Relaxed surfaces of VNi7O8 (Fm-3m)

Miller indices refer to the conventional cell with roughly a = 8.4 Å. A slab's termination, or an adsorbate's site, needn't be the most stable one. Unless it was free, the lattice is the bulk crystal's, which may come from another functional.

A (100) slab (21 Ni, 24 O and 3 V atoms, net moment 15 μB), relaxed in r2SCAN+U with the first 16 atoms held:
48
Lattice="5.9363 0 0 0 5.9603 0 0 0 25.1078" pbc="T T F"
O 2.954 0 11.515
O 5.921 0 11.548
Ni 1.472 1.49 11.517
Ni 4.44 1.49 11.517
O 2.959 2.98 11.486
O 5.927 2.98 11.519
Ni 1.472 4.47 11.517
Ni 4.44 4.47 11.517
Ni 2.944 0 13.62
Ni 5.912 0 13.62
O 1.44 1.467 13.622
O 4.449 1.467 13.618
V 2.944 2.98 13.62
Ni 5.912 2.98 13.62
O 1.44 4.493 13.622
O 4.449 4.493 13.618
O 0.01 0 7.28
O 2.989 0 7.348
Ni 1.509 1.496 7.344
Ni 4.47 1.492 7.349
O 0.015 2.98 7.345
O 2.994 2.98 7.321
Ni 1.509 4.464 7.344
Ni 4.47 4.469 7.349
V 0.019 0 9.409
Ni 2.975 0 9.408
O 1.502 1.508 9.409
O 4.44 1.508 9.423
Ni 0.003 2.98 9.407
Ni 2.973 2.98 9.397
O 1.502 4.452 9.409
O 4.44 4.452 9.423
O 2.936 0 15.712
O 5.9 0 15.742
Ni 1.449 1.49 15.731
Ni 4.419 1.489 15.727
O 2.931 2.98 15.743
O 5.901 2.98 15.709
Ni 1.449 4.47 15.731
Ni 4.419 4.471 15.727
Ni 2.918 0 17.76
O 1.464 1.518 17.798
O 4.374 1.521 17.801
Ni 2.917 2.98 17.786
Ni 5.884 2.98 17.762
O 1.464 4.443 17.798
O 4.374 4.44 17.801
V 5.885 0 17.87
